Relaxed structures from a DFT study of the gas-phase abstraction Ru(EtCp)(dmpd) + CH3 → Ru(cyclo[C(CHCH3)CHCHCHCH])(dmpd) + CH4; dmpd: 2,4-dimethylpentadienyl

They can include metastable forms and fragments. Learned potentials proposed many of the starting structures.

A free molecule (14 C, 19 H and 1 Ru atoms, doublet), relaxed in ωB97X-D3(BJ):
34
pbc="F F F"
Ru -0.539 -0.081 -0.691
C -1.925 -1.687 -0.393
H -1.935 -2.405 -1.213
H -2.929 -1.442 -0.025
C -0.91 -1.724 0.619
C -1.266 -1.561 2.08
H -0.465 -1.06 2.644
H -1.452 -2.546 2.539
H -2.186 -0.968 2.183
C 0.478 -1.733 0.267
H 1.186 -1.64 1.097
C 1.01 -1.506 -1.045
C 0.15 -1.449 -2.19
H -0.564 -2.243 -2.404
H 0.621 -1.043 -3.094
C 2.477 -1.152 -1.161
H 2.869 -0.705 -0.235
H 2.633 -0.44 -1.985
H 3.07 -2.055 -1.387
C 1.627 2.023 2.084
H 2.176 1.144 1.693
H 1.82 2.086 3.164
H 2.083 2.91 1.608
C 0.167 1.922 1.786
H -0.553 1.826 2.603
C -0.33 1.845 0.447
C 0.443 1.915 -0.771
H 1.518 2.073 -0.833
C -0.442 1.769 -1.878
H -0.154 1.784 -2.928
C -1.768 1.578 -1.383
H -2.668 1.464 -1.984
C -1.697 1.6 0.05
H -2.54 1.501 0.734

The reactants' complex (15 C, 23 H and 1 Ru atoms, doublet), relaxed in ωB97X-D3(BJ):
39
pbc="F F F"
Ru 0.597 -0.017 -0.199
C -0.143 -1.661 -1.374
H -0.889 -2.258 -0.85
H -0.399 -1.482 -2.425
C 1.256 -1.83 -1.119
C 2.248 -1.89 -2.258
H 3.224 -1.464 -1.979
H 2.404 -2.936 -2.571
H 1.864 -1.339 -3.13
C 1.772 -1.782 0.217
H 2.863 -1.803 0.313
C 1.043 -1.382 1.382
C -0.374 -1.178 1.334
H -1.048 -1.939 0.939
H -0.78 -0.661 2.209
C 1.834 -1.005 2.615
H 1.903 -1.867 3.3
H 1.33 -0.191 3.157
H 2.855 -0.679 2.366
C -2.345 1.862 1.507
H -1.693 2.25 2.306
H -3.363 2.236 1.699
H -2.359 0.766 1.584
C -1.864 2.299 0.126
H -1.95 3.398 0.039
H -2.525 1.879 -0.648
C -0.443 1.931 -0.209
C 0.707 1.976 0.66
H 0.688 2.186 1.729
C 1.882 1.757 -0.127
H 2.908 1.751 0.24
C 1.472 1.554 -1.48
H 2.125 1.353 -2.329
C 0.048 1.658 -1.522
H -0.576 1.544 -2.408
C -3.566 -0.756 -0.775
H -4.318 -0.284 -0.139
H -2.504 -0.554 -0.616
H -3.883 -1.442 -1.564
